Relaxed structures from a DFT study of H at the Σ5 (001) twist grain boundary in fcc Rh

They can include metastable forms and reference structures, such as a clean host or a free molecule. Learned potentials proposed many of the starting structures, and made any amorphous part.

A bicrystal and its third vector (HRh150), relaxed in r2SCAN:
151
Lattice="6.0093 6.0093 0.0027 -6.0093 6.0093 -0.0022 -1.7831 2.9913 29.0334" pbc="T T T"
Rh 1.199 3.609 0.054
Rh 1.199 9.618 0.053
Rh -1.803 6.613 1.847
Rh 4.207 6.613 1.849
Rh 0.626 1.82 2.098
Rh -0.585 4.187 2.095
Rh -4.228 5.394 2.093
Rh 1.782 5.394 2.096
Rh 0.626 7.829 2.097
Rh -3.018 9.037 2.096
Rh 2.992 9.037 2.098
Rh -0.585 10.196 2.095
Rh -1.204 2.393 3.911
Rh -2.398 4.823 3.914
Rh 3.611 4.823 3.917
Rh -0.011 6.014 3.917
Rh -3.594 7.208 3.914
Rh 2.416 7.208 3.916
Rh -1.204 8.402 3.912
Rh -0.011 12.023 3.917
Rh 1.205 3.608 3.954
Rh 1.205 9.617 3.954
Rh 0.601 1.796 5.826
Rh -0.607 4.21 5.824
Rh -4.203 5.418 5.829
Rh 1.807 5.418 5.832
Rh -1.801 6.611 5.825
Rh 4.208 6.611 5.828
Rh 0.602 7.805 5.826
Rh -2.996 9.012 5.825
Rh 3.014 9.013 5.827
Rh -0.607 10.22 5.824
Rh -1.194 2.405 7.722
Rh 1.196 3.607 7.733
Rh -2.409 4.801 7.726
Rh 0.003 6.01 7.729
Rh -3.597 7.219 7.727
Rh 2.413 7.219 7.73
Rh -1.193 8.414 7.723
Rh 1.197 9.617 7.732
Rh -2.41 10.811 7.726
Rh 0.001 12.021 7.729
Rh -0.599 4.216 9.631
Rh -4.208 5.41 9.626
Rh 1.805 5.411 9.631
Rh -1.803 6.603 9.624
Rh 4.207 6.604 9.627
Rh -5.4 7.811 9.63
Rh 0.61 7.811 9.632
Rh -3.01 9.016 9.629
Rh 2.999 9.017 9.634
Rh -0.599 10.222 9.625
Rh -1.202 2.403 11.504
Rh 1.214 3.621 11.539
Rh -2.419 4.815 11.537
Rh 0.013 6.011 11.538
Rh -3.608 7.2 11.536
Rh 2.4 7.199 11.543
Rh -1.2 8.416 11.505
Rh 1.207 9.627 11.547
Rh -2.41 10.822 11.54
Rh 0.011 12.008 11.535
Rh -0.631 4.222 13.344
Rh -1.781 6.635 13.362
Rh 4.227 6.62 13.363
Rh -5.403 7.81 13.352
Rh 0.588 7.833 13.369
Rh -2.983 9.001 13.363
Rh 3.016 8.991 13.364
Rh -0.618 10.204 13.369
Rh -4.196 5.404 13.618
Rh 1.822 5.418 13.617
H 0.174 3.123 14.639
Rh -1.226 2.372 15.437
Rh -1.179 8.408 15.411
Rh 0.051 4.848 15.675
Rh -2.388 5.98 15.666
Rh -4.747 7.177 15.67
Rh 1.252 7.197 15.666
Rh -3.587 9.621 15.679
Rh 2.4 9.63 15.673
Rh 0.037 10.829 15.667
Rh -2.394 11.983 15.67
Rh -1.776 4.192 17.495
Rh -4.183 5.403 17.524
Rh 1.829 5.405 17.532
Rh -0.578 6.617 17.494
Rh -2.961 7.808 17.492
Rh 3.044 7.81 17.495
Rh -5.39 9 17.498
Rh 0.615 9.003 17.492
Rh -1.77 10.196 17.493
Rh -0.58 12.618 17.497
Rh -1.174 2.397 19.407
Rh 0.017 4.798 19.407
Rh -2.369 6.006 19.404
Rh -4.783 7.211 19.404
Rh 1.225 7.211 19.409
Rh -1.173 8.407 19.41
Rh -3.577 9.601 19.401
Rh 2.431 9.6 19.403
Rh 0.018 10.808 19.408
Rh -2.369 12.016 19.405
Rh -1.783 4.199 21.302
Rh -4.181 5.403 21.305
Rh 1.828 5.403 21.308
Rh -0.569 6.603 21.31
Rh -2.978 7.798 21.302
Rh 3.032 7.797 21.305
Rh -5.383 9.014 21.303
Rh 0.627 9.014 21.305
Rh -1.783 10.209 21.301
Rh -0.567 12.613 21.31
Rh 0.032 4.801 23.209
Rh -2.376 5.997 23.205
Rh -4.781 7.213 23.206
Rh 1.228 7.212 23.209
Rh -7.191 8.407 23.202
Rh -1.182 8.407 23.204
Rh -3.578 9.608 23.203
Rh 2.431 9.607 23.205
Rh 0.034 10.811 23.209
Rh -2.376 12.006 23.205
Rh -1.767 4.202 25.103
Rh -4.181 5.409 25.106
Rh -0.576 6.604 25.105
Rh -2.976 7.799 25.103
Rh 3.033 7.799 25.106
Rh -5.39 9.004 25.104
Rh 0.619 9.004 25.105
Rh -1.767 10.212 25.103
Rh -4.182 11.419 25.106
Rh -0.576 12.613 25.105
Rh 0.023 4.813 27.019
Rh -2.365 6.008 27.017
Rh -4.793 7.201 27.016
Rh 1.216 7.201 27.019
Rh -7.18 8.394 27.018
Rh -1.171 8.394 27.02
Rh -3.578 9.608 26.98
Rh 2.432 9.607 26.982
Rh 0.023 10.822 27.019
Rh -2.365 12.017 27.017
Rh -1.792 4.178 28.836
Rh -4.158 5.385 28.832
Rh -2.999 7.82 28.837
Rh 3.01 7.82 28.84
Rh -5.367 9.03 28.835
Rh 0.642 9.03 28.837
Rh -1.792 10.187 28.836
Rh -4.158 11.395 28.832

A bicrystal and its third vector (HRh75), relaxed in r2SCAN:
76
Lattice="6.0093 0 0.0037 0 6.0093 0.0003 -1.7771 2.992 29.0549" pbc="T T T"
Rh 1.202 3.608 0.054
Rh 4.205 0.607 1.85
Rh 0.625 1.822 2.098
Rh 2.991 3.03 2.098
Rh 5.424 4.189 2.098
Rh 1.78 5.397 2.096
Rh 2.415 1.202 3.916
Rh 4.804 2.396 3.914
Rh 3.61 4.825 3.917
Rh -0.012 6.017 3.917
Rh 1.204 3.611 3.954
Rh 4.208 0.605 5.828
Rh 0.601 1.799 5.826
Rh 3.012 3.006 5.826
Rh 5.401 4.214 5.827
Rh 1.807 5.421 5.831
Rh 2.412 1.212 7.73
Rh 4.814 2.408 7.726
Rh 1.196 3.611 7.732
Rh 3.598 4.805 7.728
Rh 0.001 6.014 7.729
Rh 0.608 1.805 9.633
Rh 2.999 3.01 9.634
Rh 5.409 4.215 9.629
Rh 1.801 5.414 9.63
Rh 4.205 6.608 9.628
Rh 2.399 1.194 11.541
Rh 4.808 2.408 11.509
Rh 1.214 3.623 11.543
Rh 3.592 4.819 11.54
Rh 0.009 6.006 11.532
Rh 0.606 1.802 13.364
Rh 3.021 2.992 13.369
Rh -0.628 4.228 13.353
Rh 4.224 6.631 13.367
Rh 1.828 5.417 13.63
H 0.171 3.128 14.641
Rh 4.795 2.37 15.45
Rh 2.428 3.618 15.697
Rh 0.061 4.847 15.69
Rh 3.635 5.973 15.687
Rh 1.281 7.184 15.688
Rh 0.634 2.991 17.52
Rh 4.251 4.191 17.521
Rh -0.564 6.611 17.521
Rh 3.064 7.81 17.517
Rh 1.843 5.406 17.55
Rh -1.157 2.398 19.431
Rh 2.447 3.592 19.424
Rh 0.033 4.798 19.43
Rh 3.655 6.008 19.429
Rh 1.24 7.211 19.43
Rh 0.642 3.005 21.328
Rh 4.241 4.199 21.326
Rh 1.844 5.404 21.329
Rh -0.553 6.604 21.333
Rh 3.047 7.798 21.328
Rh -1.167 2.398 23.227
Rh 2.446 3.599 23.228
Rh 0.048 4.802 23.232
Rh 3.649 5.997 23.23
Rh 1.243 7.213 23.231
Rh 0.634 2.996 25.128
Rh 4.257 4.203 25.128
Rh 1.843 5.41 25.131
Rh -0.561 6.604 25.127
Rh 3.048 7.799 25.128
Rh 2.447 3.599 27.004
Rh 0.038 4.814 27.041
Rh 3.659 6.008 27.042
Rh 1.231 7.202 27.04
Rh -1.156 8.394 27.043
Rh 0.657 3.021 28.859
Rh 4.232 4.179 28.861
Rh 1.866 5.386 28.858
Rh 3.024 7.82 28.862
